Relaxed structures: R-3m Ca2PI(0001) on P63/mmc BN(0001)

2 cells of Ca2PI(0001) on 6 of BN(0001), with [11-20] along [1-100]; the film is strained by +1.1% and +1.1% in the plane and −0.9% along its normal. The learned potential PET-MAD placed the film on the substrate, for up to three pairs of terminations. DFT then relaxed up to 6 Å on each side of the interface, with the rest of the substrate held and the rest of the film rigid, and the same atoms of each slab alone.

The interface (36 B, 12 Ca, 6 I, 36 N and 6 P atoms), relaxed in r2SCAN+rVV10:
96
Lattice="0 4.3341 0 -7.5069 0 0 0 0 56" pbc="T T F"
N -6.239 0.723 7.138
N -3.737 0.723 7.138
N -1.235 0.723 7.138
B -7.49 1.445 7.138
B -4.988 1.445 7.138
B -2.486 1.445 7.138
N -7.49 2.89 7.138
N -4.988 2.89 7.138
N -2.486 2.89 7.138
B -6.239 3.612 7.138
B -3.737 3.612 7.138
B -1.234 3.612 7.138
B -6.265 0.713 10.461
B -3.763 0.713 10.461
B -1.261 0.713 10.461
N -5.014 1.436 10.461
N -2.512 1.436 10.461
N -0.01 1.436 10.461
B -5.014 2.88 10.461
B -2.512 2.88 10.461
B -0.01 2.88 10.461
N -6.266 3.603 10.461
N -3.763 3.603 10.461
N -1.261 3.603 10.461
N -6.256 0.722 13.83
N -3.753 0.722 13.83
N -1.251 0.722 13.83
B -5.005 1.445 13.83
B -2.502 1.445 13.83
B 0 1.445 13.83
N -5.005 2.889 13.83
N -2.502 2.889 13.83
N 0 2.889 13.83
B -6.256 3.612 13.83
B -3.753 3.612 13.83
B -1.251 3.612 13.83
B -6.256 0.722 17.065
B -3.753 0.722 17.065
B -1.251 0.722 17.065
N -5.005 1.445 17.065
N -2.502 1.445 17.065
N 0 1.445 17.065
B -5.005 2.889 17.065
B -2.502 2.889 17.065
B 0 2.889 17.065
N -6.256 3.612 17.065
N -3.753 3.612 17.065
N -1.251 3.612 17.065
N -6.27 0.7 20.411
N -3.768 0.7 20.411
N -1.266 0.7 20.408
B -5.019 1.422 20.411
B -2.516 1.422 20.409
B -0.015 1.423 20.409
N -5.019 2.867 20.412
N -2.517 2.867 20.409
N -0.014 2.867 20.409
B -6.27 3.59 20.411
B -3.767 3.589 20.41
B -1.266 3.59 20.408
B -6.312 0.669 23.745
B -3.806 0.668 23.743
B -1.306 0.668 23.715
N -2.557 1.391 23.716
N -0.054 1.391 23.721
B -2.555 2.835 23.726
B -0.056 2.836 23.728
N -1.306 3.558 23.709
N -5.059 1.391 23.766
B -5.059 2.836 23.757
N -6.311 3.558 23.757
N -3.807 3.558 23.754
I -1.34 2.196 27.228
Ca -0.093 0.031 29.253
Ca -3.564 2.199 29.437
P -6.184 2.199 30.616
P -2.446 0.032 30.85
Ca -4.995 0.032 32.08
Ca -1.134 2.199 32.156
I -7.439 0.031 34.385
I -3.686 2.198 34.385
Ca -2.434 0.03 36.654
Ca -6.187 2.197 36.654
P -4.936 0.03 38.044
P -1.183 2.197 38.044
Ca -7.438 0.03 39.434
Ca -3.684 2.197 39.434
I -2.435 0.031 41.702
I -6.188 2.198 41.702
Ca -1.239 2.193 43.927
Ca -4.87 0.026 44.009
P -7.43 0.025 45.233
P -3.69 2.194 45.468
Ca -6.311 2.191 46.661
Ca -2.268 0.028 46.841
I -1.051 2.197 48.869

The strained slab of R-3m Ca2PI(0001) alone (12 Ca, 6 I and 6 P atoms), relaxed in r2SCAN+rVV10:
24
Lattice="0 4.3341 0 -7.5069 0 0 0 0 35.84" pbc="T T F"
I -1.341 2.197 7.09
Ca -0.097 0.03 9.128
Ca -3.559 2.196 9.316
P -6.184 2.196 10.491
P -2.445 0.029 10.729
Ca -4.996 0.029 11.955
Ca -1.132 2.196 12.033
I -7.439 0.028 14.261
I -3.686 2.195 14.261
Ca -2.434 0.027 16.529
Ca -6.187 2.195 16.529
P -4.936 0.027 17.92
P -1.183 2.194 17.92
Ca -7.438 0.027 19.31
Ca -3.685 2.194 19.31
I -2.435 0.028 21.578
I -6.188 2.195 21.578
Ca -1.24 2.191 23.802
Ca -4.87 0.023 23.884
P -7.43 0.022 25.108
P -3.69 2.191 25.343
Ca -6.311 2.188 26.536
Ca -2.268 0.025 26.717
I -1.051 2.194 28.744
